Relaxed crystal structures

TlHoW2O8 (C2/c), relaxed in r2SCAN:
{"group": "C2/c", "cell": {"a": 10.686, "b": 10.43, "c": 7.505, "beta": 130.64}, "sites": [["Tl", "4e", 0, 0.2053, 0.25], ["Ho", "4e", 0, 0.7729, 0.25], ["W", "8f", 0.1965, 0.4987, 0.7314], ["O", "8f", 0.0231, 0.392, 0.9688], ["O", "8f", 0.1284, 0.0827, 0.6921], ["O", "8f", 0.1897, 0.4277, 0.4415], ["O", "8f", 0.2237, 0.1572, 0.1253]]}

TlScW2O8 (C2/c), relaxed in r2SCAN:
{"group": "C2/c", "cell": {"a": 10.757, "b": 10.087, "c": 7.377, "beta": 130.84}, "sites": [["Tl", "4e", 0, 0.2035, 0.25], ["Sc", "4e", 0, 0.777, 0.25], ["W", "8f", 0.1979, 0.4985, 0.724], ["O", "8f", 0.0135, 0.3863, 0.9528], ["O", "8f", 0.1368, 0.0984, 0.7058], ["O", "8f", 0.1886, 0.4275, 0.4395], ["O", "8f", 0.1988, 0.1513, 0.1073]]}

TlScW2O8 (P2/c), relaxed in r2SCAN:
{"group": "P2/c", "cell": {"a": 11.15, "b": 5.826, "c": 5.036, "beta": 90.85}, "sites": [["Tl", "2f", 0.5, 0.7256, 0.25], ["Sc", "2e", 0, 0.6799, 0.25], ["W", "4g", 0.2177, 0.181, 0.2509], ["O", "4g", 0.3233, 0.3741, 0.3694], ["O", "4g", 0.1025, 0.6258, 0.5984], ["O", "4g", 0.2996, 0.0865, 0.9487], ["O", "4g", 0.1175, 0.1165, 0.5567]]}

TlYW2O8 (I-4), relaxed in r2SCAN:
{"group": "I-4", "cell": {"a": 5.409, "c": 11.759}, "sites": [["Tl", "2b", 0, 0, 0.5], ["Y", "2d", 0, 0.5, 0.75], ["W", "2a", 0, 0, 0], ["W", "2c", 0, 0.5, 0.25], ["O", "8g", 0.2414, 0.118, 0.0895], ["O", "8g", 0.77, 0.3278, 0.1749]]}

TlLaW2O8 (I-4), relaxed in r2SCAN:
{"group": "I-4", "cell": {"a": 5.55, "c": 12.045}, "sites": [["Tl", "2b", 0, 0, 0.5], ["La", "2d", 0, 0.5, 0.75], ["W", "2a", 0, 0, 0], ["W", "2c", 0, 0.5, 0.25], ["O", "8g", 0.2351, 0.1165, 0.0866], ["O", "8g", 0.7761, 0.3394, 0.1734]]}

TlLaMo2O8 (I-4), relaxed in r2SCAN:
{"group": "I-4", "cell": {"a": 5.518, "c": 12.106}, "sites": [["Tl", "2b", 0, 0, 0.5], ["La", "2d", 0, 0.5, 0.75], ["Mo", "2a", 0, 0, 0], ["Mo", "2c", 0, 0.5, 0.25], ["O", "8g", 0.2357, 0.114, 0.0857], ["O", "8g", 0.7727, 0.3432, 0.175]]}

TlLaW2O8 (P2), relaxed in r2SCAN:
{"group": "P2", "cell": {"a": 11.298, "b": 10.753, "c": 7.645, "beta": 131.74}, "sites": [["Tl", "1b", 0, 0.225, 0.5], ["Tl", "1b", 0, 0.8117, 0.5], ["Tl", "1c", 0.5, 0.7279, 0], ["Tl", "1d", 0.5, 0.3126, 0.5], ["La", "1a", 0, 0.2694, 0], ["La", "1a", 0, 0.7994, 0], ["La", "1d", 0.5, 0.7711, 0.5], ["La", "1c", 0.5, 0.3006, 0], ["W", "2e", 0.1931, 0.5263, 0.4793], ["W", "2e", 0.1908, 0.5246, 0.9752], ["W", "2e", 0.6939, 1.0235, 0.4653], ["W", "2e", 0.6956, 0.0299, 0.9587], ["O", "2e", 0.013, 0.4154, 0.7379], ["O", "2e", 0.0172, 0.6309, 0.2198], ["O", "2e", 0.5159, 0.9095, 0.7792], ["O", "2e", 0.513, 0.1364, 0.2328], ["O", "2e", 0.1535, 0.1372, 0.3539], ["O", "2e", 0.1535, 0.9179, 0.943], ["O", "2e", 0.6503, 0.6207, 0.4515], ["O", "2e", 0.646, 0.4365, 0.948], ["O", "2e", 0.1868, 0.4553, 0.1903], ["O", "2e", 0.1808, 0.5832, 0.6891], ["O", "2e", 0.7231, 1.0312, 0.225], ["O", "2e", 0.6436, 0.0201, 0.6456], ["O", "2e", 0.2075, 0.1748, 1.0048], ["O", "2e", 0.2042, 0.8748, 0.4197], ["O", "2e", 0.723, 0.6724, 0.873], ["O", "2e", 0.7094, 0.3798, 0.3821]]}

TlAcW2O8 (I-4), relaxed in r2SCAN:
{"group": "I-4", "cell": {"a": 5.624, "c": 12.27}, "sites": [["Tl", "2b", 0, 0, 0.5], ["Ac", "2d", 0, 0.5, 0.75], ["W", "2a", 0, 0, 0], ["W", "2c", 0, 0.5, 0.25], ["O", "8g", 0.2314, 0.116, 0.0847], ["O", "8g", 0.7768, 0.3477, 0.1735]]}

TlAcW2O8 (I-4), relaxed in r2SCAN:
{"group": "I-4", "cell": {"a": 12.606, "c": 12.339}, "sites": [["Tl", "2c", 0, 0.5, 0.25], ["Tl", "8g", 0.4076, 0.8029, 0.5039], ["Ac", "2b", 0, 0, 0.5], ["Ac", "8g", 0.393, 0.295, 0.2536], ["W", "2a", 0, 0, 0], ["W", "2d", 0, 0.5, 0.75], ["W", "8g", 0.4051, 0.7915, 0.0043], ["W", "8g", 0.4025, 0.3089, 0.7624], ["O", "8g", 0.1153, -0.0054, 0.0843], ["O", "8g", 0.5198, 0.8008, 0.0898], ["O", "8g", 0.9045, 0.6064, 0.0772], ["O", "8g", 0.3327, 0.4024, 0.0735], ["O", "8g", 0.7087, 0.2099, 0.0903], ["O", "8g", 0.9783, 0.1866, 0.1845], ["O", "8g", 0.3806, 0.9838, 0.1737], ["O", "8g", 0.7846, 0.785, 0.1851], ["O", "8g", 0.2055, 0.5799, 0.1447], ["O", "8g", 0.5633, 0.3932, 0.169]]}

TlLaMo2O8 (I-4), relaxed in HSE06:
{"group": "I-4", "cell": {"a": 5.527, "c": 12.193}, "sites": [["Tl", "2b", 0, 0, 0.5], ["La", "2d", 0, 0.5, 0.75], ["Mo", "2a", 0, 0, 0], ["Mo", "2c", 0, 0.5, 0.25], ["O", "8g", 0.2357, 0.1072, 0.0846], ["O", "8g", 0.7732, 0.3459, 0.1767]]}

TlGdW2O8 (I-4), relaxed in r2SCAN:
{"group": "I-4", "cell": {"a": 5.441, "c": 11.818}, "sites": [["Tl", "2b", 0, 0, 0.5], ["Gd", "2d", 0, 0.5, 0.75], ["W", "2a", 0, 0, 0], ["W", "2c", 0, 0.5, 0.25], ["O", "8g", 0.2399, 0.1179, 0.0888], ["O", "8g", 0.7719, 0.3301, 0.1743]]}
